Relaxed structures: Fm-3m Cu(100) on P-4m2 Ga2AsP(001) [zincblende (100)]

5 cells of Cu(100) on 2 of Ga2AsP(001), with [031] along [110]; the film is strained by −2.0% and −2.0% in the plane and +2.5% along its normal. The learned potential PET-MAD placed the film on the substrate, for up to three pairs of terminations. DFT then relaxed up to 6 Å on each side of the interface, with the rest of the substrate held and the rest of the film rigid, and the same atoms of each slab alone.

The interface (As8Cu35Ga16P8), relaxed in r2SCAN+rVV10:
67
Lattice="3.9122 3.9122 0 -3.9122 3.9122 0 0 0 46.08" pbc="T T F"
Ga -1.956 3.915 6.651
As 0.32 3.918 6.764
As 3.59 3.916 6.769
Ga -0.001 1.961 8.292
Ga 0.001 5.872 8.296
P -1.954 1.963 9.669
P -1.957 5.862 9.669
Ga -1.956 3.912 11
Ga 1.956 3.912 11
As 0 0 12.439
As 0 3.912 12.439
Ga 0 1.956 13.878
Ga 0 5.868 13.878
P -1.956 1.956 15.22
P 1.956 1.956 15.22
Ga -1.956 3.912 16.561
Ga 1.956 3.912 16.561
As 0 0 18
As 0 3.912 18
Ga 0 1.956 19.439
Ga 0 5.868 19.439
P -1.956 1.956 20.781
P 1.956 1.956 20.781
Ga -1.956 3.912 22.132
Ga 1.957 3.912 22.098
As 0.025 3.892 23.548
As 3.888 3.924 23.548
Ga 0.001 5.864 24.948
Ga 0.001 1.951 25.021
P -1.987 2.17 26.338
P -1.922 5.638 26.338
Ga 1.962 3.904 27.101
Cu -1.951 3.902 27.924
Cu -0.286 0.729 28.746
Cu 0.296 3.156 28.744
Cu 1.217 5.578 28.655
Cu -1.207 6.137 28.654
Cu 1.184 1.532 30.493
Cu -1.173 2.353 30.494
Cu 1.961 3.899 30.454
Cu -0.407 4.692 30.454
Cu 0.417 7.018 30.457
Cu -0.39 0.766 32.298
Cu 0.401 3.119 32.298
Cu -1.95 3.898 32.303
Cu 1.172 5.456 32.29
Cu -1.161 6.253 32.29
Cu 1.179 1.551 34.121
Cu -1.168 2.333 34.121
Cu 1.962 3.898 34.121
Cu -0.386 4.681 34.121
Cu 0.397 7.028 34.121
Cu -0.385 0.769 35.922
Cu 0.397 3.116 35.922
Cu -1.95 3.899 35.922
Cu 1.18 5.464 35.922
Cu -1.168 6.246 35.922
Cu 1.178 1.549 37.739
Cu -1.169 2.331 37.739
Cu 1.96 3.896 37.739
Cu -0.387 4.679 37.739
Cu 0.395 7.026 37.739
Cu -0.386 0.766 39.505
Cu 0.396 3.113 39.505
Cu -1.951 3.895 39.505
Cu 1.179 5.46 39.505
Cu -1.168 6.243 39.505

The strained slab of Fm-3m Cu(100) alone (Cu35), relaxed in r2SCAN+rVV10:
35
Lattice="3.9122 3.9122 0 -3.9122 3.9122 0 0 0 24" pbc="T T F"
Cu -0.383 0.766 6.571
Cu 0.4 3.112 6.571
Cu -1.948 3.895 6.571
Cu 1.182 5.459 6.571
Cu -1.165 6.242 6.571
Cu 1.965 3.895 8.35
Cu 1.182 1.548 8.35
Cu -1.165 2.33 8.35
Cu -0.383 4.677 8.35
Cu 0.4 7.025 8.35
Cu -0.383 0.766 10.177
Cu 0.4 3.113 10.177
Cu -1.948 3.895 10.177
Cu 1.182 5.46 10.177
Cu -1.165 6.243 10.177
Cu 1.182 1.548 12.002
Cu -1.165 2.331 12.002
Cu 1.965 3.896 12.002
Cu -0.383 4.678 12.002
Cu 0.4 7.025 12.002
Cu -0.382 0.766 13.803
Cu 0.4 3.114 13.803
Cu -1.947 3.896 13.803
Cu 1.183 5.461 13.803
Cu -1.165 6.243 13.803
Cu 1.181 1.546 15.621
Cu -1.166 2.329 15.621
Cu 1.963 3.893 15.621
Cu -0.384 4.676 15.621
Cu 0.398 7.023 15.621
Cu -0.383 0.763 17.387
Cu 0.4 3.11 17.387
Cu -1.948 3.893 17.387
Cu 1.182 5.457 17.387
Cu -1.165 6.24 17.387

The interface (As8Cu35Ga16P8), relaxed in r2SCAN+rVV10:
67
Lattice="3.9122 3.9122 0 -3.9122 3.9122 0 0 0 46.08" pbc="T T F"
Ga -0.003 5.868 6.633
P -1.734 1.958 6.748
P 1.727 1.96 6.75
Ga -1.958 3.914 8.176
Ga 1.952 3.914 8.179
As -0.003 0.003 9.639
As -0.002 3.91 9.64
Ga 0 1.956 11.064
Ga 0 5.868 11.064
P -1.956 1.956 12.405
P 1.956 1.956 12.405
Ga -1.956 3.912 13.747
Ga 1.956 3.912 13.747
As 0 0 15.186
As 0 3.912 15.186
Ga 0 1.956 16.625
Ga 0 5.868 16.625
P -1.956 1.956 17.966
P 1.956 1.956 17.966
Ga -1.956 3.912 19.308
Ga 1.956 3.912 19.308
As 0 0 20.747
As 0 3.912 20.747
Ga 0.004 1.955 22.167
Ga 0.001 5.867 22.205
P -1.927 1.949 23.528
P 1.93 1.969 23.529
Ga -1.956 3.913 24.855
Ga 1.955 3.917 24.904
As -0.021 4.231 26.352
As 0.022 7.502 26.35
Ga 0.006 1.953 27.071
Cu 0.004 5.857 28.384
Cu -0.772 3.548 28.718
Cu -3.136 4.255 28.714
Cu 1.612 2.715 28.788
Cu 2.308 5.087 28.783
Cu 0.002 1.945 30.531
Cu -2.367 2.732 30.494
Cu 3.141 3.485 30.53
Cu 0.777 4.318 30.529
Cu -1.542 5.069 30.497
Cu 1.566 2.727 32.344
Cu -0.788 3.505 32.337
Cu -3.119 4.295 32.337
Cu 2.351 5.074 32.344
Cu 0.002 5.856 32.352
Cu 0.003 1.944 34.168
Cu -2.345 2.727 34.168
Cu 3.132 3.509 34.168
Cu 0.785 4.291 34.168
Cu -1.562 5.074 34.168
Cu 1.568 2.727 35.969
Cu -0.779 3.509 35.969
Cu -3.127 4.292 35.969
Cu 2.35 5.074 35.969
Cu 0.003 5.857 35.969
Cu 0.001 1.942 37.786
Cu -2.346 2.724 37.786
Cu 3.131 3.507 37.786
Cu 0.784 4.289 37.786
Cu -1.563 5.072 37.786
Cu 1.567 2.724 39.552
Cu -0.78 3.506 39.552
Cu -3.127 4.288 39.552
Cu 2.35 5.071 39.552
Cu 0.002 5.853 39.552
